Relaxed structures from a DFT study of NiCp2 adsorbed on bare Si(100), with buckled dimers (p(2×2))

They can include metastable forms and reference structures, such as a clean host or a free molecule. Learned potentials proposed many of the starting structures, and made any amorphous part.

A slab (C10H26NiSi56, net moment 2 μB), relaxed in r2SCAN+rVV10 with the first 32 atoms held:
93
Lattice="10.8715 0 0 0 10.8715 0 0 0 30" pbc="T T F"
H 0.814 0.797 5.007
H 6.227 0.815 5
H 1.92 1.904 5.007
H 7.338 1.927 5
H 3.515 3.532 5.007
H 8.969 3.509 5
H 4.622 4.638 5.007
H 10.08 4.62 5
H 6.25 6.233 5.007
H 0.791 6.251 5
H 7.356 7.339 5.007
H 1.903 7.362 5
H 3.533 8.945 5
H 8.951 8.968 5.007
H 4.644 10.056 5
H 10.057 10.074 5.007
Si 0 0 5.929
Si 5.436 0 5.929
Si 2.718 2.718 5.929
Si 8.154 2.718 5.929
Si 0 5.436 5.929
Si 5.436 5.436 5.929
Si 2.718 8.154 5.929
Si 8.154 8.154 5.929
Si 4.077 1.359 7.287
Si 9.513 1.359 7.287
Si 1.359 4.077 7.287
Si 6.795 4.077 7.287
Si 4.077 6.795 7.287
Si 9.513 6.795 7.287
Si 1.359 9.513 7.287
Si 6.795 9.513 7.287
Si 8.133 0.021 8.635
Si 5.478 2.677 8.637
Si 10.839 2.754 8.645
Si 2.707 5.446 8.644
Si 0.042 8.111 8.638
Si 5.408 8.182 8.648
Si 2.732 10.858 8.649
Si 8.162 5.426 8.652
Si 1.353 1.38 9.923
Si 4.105 4.059 9.9
Si 6.779 6.803 9.943
Si 9.518 9.499 9.88
Si 6.808 1.351 10.095
Si 9.498 4.091 10.088
Si 1.371 6.776 10.094
Si 4.07 9.522 10.087
Si 10.823 0.024 11.199
Si 2.719 2.75 11.235
Si 8.142 8.195 11.229
Si 5.395 5.449 11.257
Si 8.159 2.719 11.501
Si 0.005 5.416 11.498
Si 2.744 8.134 11.487
Si 5.45 10.86 11.495
Si 4.06 1.463 12.737
Si 9.469 6.908 12.713
Si 1.245 9.558 12.653
Si 9.616 1.317 12.75
Si 1.434 3.975 12.754
Si 6.691 4.115 12.759
Si 4.159 6.718 12.793
Si 6.832 9.402 12.766
Si 1.98 0.735 13.456
Si 7.402 6.199 13.511
Si 4.83 3.317 13.938
Si 10.323 8.731 13.94
Si 8.625 10.405 13.9
H 1.407 6.926 13.992
Si 0.427 2.288 14.102
Si 3.112 5.011 14.08
Si 5.823 7.756 14.145
H 0.236 4.755 15.005
C 1.013 6.864 15.002
C 0.347 5.708 15.509
C 0.298 8.073 15.562
H 0.914 8.897 15.932
Ni 2.295 5.774 16.052
H 5.075 5.479 16.376
C 10.23 6.155 16.483
C 10.205 7.505 16.533
C 4.148 5.614 16.913
H 9.605 5.485 17.06
H 4.012 7.831 17.088
H 9.578 8.111 17.174
H 3.466 3.501 17.285
C 3.602 6.861 17.321
C 3.302 4.558 17.42
C 2.399 6.585 18.015
C 2.232 5.166 18.099
H 1.711 7.318 18.408
H 1.398 4.657 18.557

A slab (C10H26NiSi56, net moment 2 μB), relaxed in r2SCAN+rVV10 with the first 32 atoms held:
93
Lattice="10.8715 0 0 0 10.8715 0 0 0 30" pbc="T T F"
H 0.814 0.797 5.007
H 6.227 0.815 5
H 1.92 1.904 5.007
H 7.338 1.927 5
H 3.515 3.532 5.007
H 8.969 3.509 5
H 4.622 4.638 5.007
H 10.08 4.62 5
H 6.25 6.233 5.007
H 0.791 6.251 5
H 7.356 7.339 5.007
H 1.903 7.362 5
H 3.533 8.945 5
H 8.951 8.968 5.007
H 4.644 10.056 5
H 10.057 10.074 5.007
Si 0 0 5.929
Si 5.436 0 5.929
Si 2.718 2.718 5.929
Si 8.154 2.718 5.929
Si 0 5.436 5.929
Si 5.436 5.436 5.929
Si 2.718 8.154 5.929
Si 8.154 8.154 5.929
Si 4.077 1.359 7.287
Si 9.513 1.359 7.287
Si 1.359 4.077 7.287
Si 6.795 4.077 7.287
Si 4.077 6.795 7.287
Si 9.513 6.795 7.287
Si 1.359 9.513 7.287
Si 6.795 9.513 7.287
Si 8.128 0.025 8.635
Si 5.468 2.687 8.63
Si 10.848 2.743 8.649
Si 2.695 5.457 8.634
Si 0.026 8.128 8.639
Si 8.169 5.42 8.655
Si 5.417 8.175 8.652
Si 2.737 10.852 8.653
Si 1.359 1.369 9.934
Si 4.089 4.073 9.882
Si 9.506 9.513 9.895
Si 6.79 6.798 9.95
Si 6.796 1.357 10.082
Si 9.509 4.078 10.091
Si 1.36 6.789 10.079
Si 4.081 9.511 10.092
Si 10.852 -0.001 11.221
Si 2.75 2.73 11.222
Si 5.415 5.417 11.237
Si 8.167 8.168 11.247
Si 5.444 0.005 11.495
Si 8.142 2.717 11.495
Si 0.006 5.43 11.488
Si 2.728 8.135 11.485
Si 9.55 1.267 12.741
Si 4.027 1.447 12.734
Si 1.492 4.031 12.712
Si 6.694 4.128 12.741
Si 4.111 6.66 12.747
Si 9.463 6.884 12.729
Si 1.263 9.566 12.681
Si 6.884 9.465 12.753
Si 2.182 0.513 13.819
Si 0.573 2.155 13.75
Si 7.609 5.986 13.822
Si 5.964 7.604 13.807
Si 4.886 3.253 13.945
H 1.414 6.826 13.987
Si 10.38 8.664 13.955
Si 8.674 10.355 13.969
Si 3.179 4.949 14.103
C 1.061 6.788 15.013
H 0.308 4.677 15.095
C 0.428 5.64 15.579
C 0.366 8.01 15.573
H 1.007 8.83 15.915
Ni 2.393 5.764 16.058
H 5.194 5.543 16.281
C 10.344 6.109 16.577
C 10.311 7.459 16.59
C 4.287 5.689 16.849
H 4.099 7.912 16.916
H 9.741 5.453 17.191
C 3.727 6.944 17.213
H 9.704 8.076 17.24
H 3.674 3.585 17.359
C 3.487 4.644 17.445
C 2.559 6.68 17.968
C 2.43 5.264 18.134
H 1.869 7.417 18.35
H 1.628 4.763 18.654

A slab (C10H26NiSi56), relaxed in r2SCAN+rVV10 with the first 32 atoms held:
93
Lattice="10.8715 0 0 0 10.8715 0 0 0 30" pbc="T T F"
H 0.814 0.797 5.007
H 6.227 0.815 5
H 1.92 1.904 5.007
H 7.338 1.927 5
H 3.515 3.532 5.007
H 8.969 3.509 5
H 4.622 4.638 5.007
H 10.08 4.62 5
H 6.25 6.233 5.007
H 0.791 6.251 5
H 7.356 7.339 5.007
H 1.903 7.362 5
H 3.533 8.945 5
H 8.951 8.968 5.007
H 4.644 10.056 5
H 10.057 10.074 5.007
Si 0 0 5.929
Si 5.436 0 5.929
Si 2.718 2.718 5.929
Si 8.154 2.718 5.929
Si 0 5.436 5.929
Si 5.436 5.436 5.929
Si 2.718 8.154 5.929
Si 8.154 8.154 5.929
Si 4.077 1.359 7.287
Si 9.513 1.359 7.287
Si 1.359 4.077 7.287
Si 6.795 4.077 7.287
Si 4.077 6.795 7.287
Si 9.513 6.795 7.287
Si 1.359 9.513 7.287
Si 6.795 9.513 7.287
Si 8.137 0.007 8.649
Si 5.475 2.686 8.648
Si 10.827 2.764 8.636
Si 8.176 5.414 8.633
Si 0.036 8.111 8.648
Si 5.389 8.203 8.636
Si 2.722 10.868 8.646
Si 2.715 5.447 8.652
Si 1.328 1.39 9.905
Si 4.091 4.053 9.937
Si 6.781 6.804 9.867
Si 9.529 9.494 9.923
Si 6.813 1.349 10.092
Si 9.5 4.093 10.096
Si 1.376 6.773 10.094
Si 4.057 9.538 10.091
Si 10.864 0.007 11.234
Si 5.46 5.461 11.225
Si 8.137 8.114 11.219
Si 2.715 2.708 11.254
Si 5.412 0.037 11.491
Si 8.181 2.698 11.502
Si 0.025 5.408 11.505
Si 2.69 8.18 11.488
Si 6.681 4.065 12.746
Si 4.179 6.791 12.714
Si 6.82 9.418 12.689
Si 1.241 9.606 12.725
Si 9.698 1.386 12.799
Si 3.987 1.464 12.767
Si 1.339 3.89 12.801
Si 9.548 6.922 12.75
Si 3.4 4.72 13.455
Si 8.891 10.19 13.451
Si 7.565 6.044 13.553
Si 2.167 0.529 13.966
H 4.077 9.489 13.958
Si 4.975 3.159 14.119
Si 5.906 7.707 14.059
Si 10.457 8.618 14.138
Si 0.459 2.255 14.309
C 4.094 9.806 14.995
H 6.204 10.54 15.161
C 5.228 10.408 15.616
C 2.861 10.472 15.551
H 2.038 9.813 15.851
Ni 5.101 8.416 16.022
H 5.428 5.614 16.215
C 4.736 0.445 16.646
C 3.386 0.478 16.622
H 2.976 6.606 16.702
C 5.209 6.51 16.78
C 3.908 7.011 17.065
H 5.375 1.024 17.299
H 2.751 1.058 17.278
H 7.246 7.195 17.456
C 6.177 7.336 17.465
C 4.072 8.175 17.851
C 5.469 8.356 18.121
H 3.284 8.83 18.19
H 5.896 9.169 18.686

A slab (C10H26NiSi56), relaxed in r2SCAN+rVV10 with the first 32 atoms held:
93
Lattice="10.8715 0 0 0 10.8715 0 0 0 30" pbc="T T F"
H 0.814 0.797 5.007
H 6.227 0.815 5
H 1.92 1.904 5.007
H 7.338 1.927 5
H 3.515 3.532 5.007
H 8.969 3.509 5
H 4.622 4.638 5.007
H 10.08 4.62 5
H 6.25 6.233 5.007
H 0.791 6.251 5
H 7.356 7.339 5.007
H 1.903 7.362 5
H 3.533 8.945 5
H 8.951 8.968 5.007
H 4.644 10.056 5
H 10.057 10.074 5.007
Si 0 0 5.929
Si 5.436 0 5.929
Si 2.718 2.718 5.929
Si 8.154 2.718 5.929
Si 0 5.436 5.929
Si 5.436 5.436 5.929
Si 2.718 8.154 5.929
Si 8.154 8.154 5.929
Si 4.077 1.359 7.287
Si 9.513 1.359 7.287
Si 1.359 4.077 7.287
Si 6.795 4.077 7.287
Si 4.077 6.795 7.287
Si 9.513 6.795 7.287
Si 1.359 9.513 7.287
Si 6.795 9.513 7.287
Si 8.144 0.013 8.641
Si 5.475 2.687 8.642
Si 10.822 2.765 8.642
Si 2.711 5.446 8.644
Si 8.167 5.421 8.65
Si 0.039 8.112 8.639
Si 5.398 8.189 8.644
Si 2.727 10.86 8.644
Si 1.333 1.381 9.897
Si 4.106 4.075 9.921
Si 6.777 6.808 9.916
Si 9.528 9.492 9.905
Si 6.82 1.354 10.079
Si 9.495 4.092 10.111
Si 1.37 6.769 10.083
Si 4.057 9.522 10.09
Si 2.714 2.72 11.218
Si 8.183 8.126 11.227
Si 0.002 10.87 11.228
Si 5.469 5.418 11.265
Si 5.431 0.02 11.462
Si 8.149 2.709 11.517
Si 0.011 5.438 11.51
Si 2.696 8.151 11.487
Si 4.067 1.493 12.732
Si 6.845 9.446 12.697
Si 9.674 1.363 12.767
Si 1.359 3.917 12.763
Si 6.679 4.086 12.788
Si 4.145 6.752 12.75
Si 9.49 6.909 12.752
Si 1.204 9.501 12.762
Si 2.016 0.686 13.485
Si 3.432 4.668 13.507
Si 8.91 10.163 13.49
Si 7.679 5.918 13.878
Si 6.028 7.591 13.868
Si 0.454 2.267 14.223
Si 5.013 3.106 14.189
Si 10.437 8.557 14.199
C 7.474 6.319 15.803
C 6.379 7.448 15.794
H 8.438 6.671 16.181
H 6.752 8.411 16.151
C 6.846 5.248 16.647
C 5.277 6.871 16.631
H 4.321 7.374 16.73
H 7.309 4.275 16.76
C 5.436 5.457 16.761
H 4.673 4.714 16.949
Ni 6.273 6.277 18.249
H 7.75 8.515 19.183
H 8.81 6.051 19.438
C 7.234 7.626 19.509
C 7.789 6.331 19.646
H 5.135 8.338 19.824
C 5.848 7.528 19.851
C 6.761 5.447 20.126
H 6.884 4.394 20.33
C 5.575 6.194 20.276
H 4.618 5.819 20.604
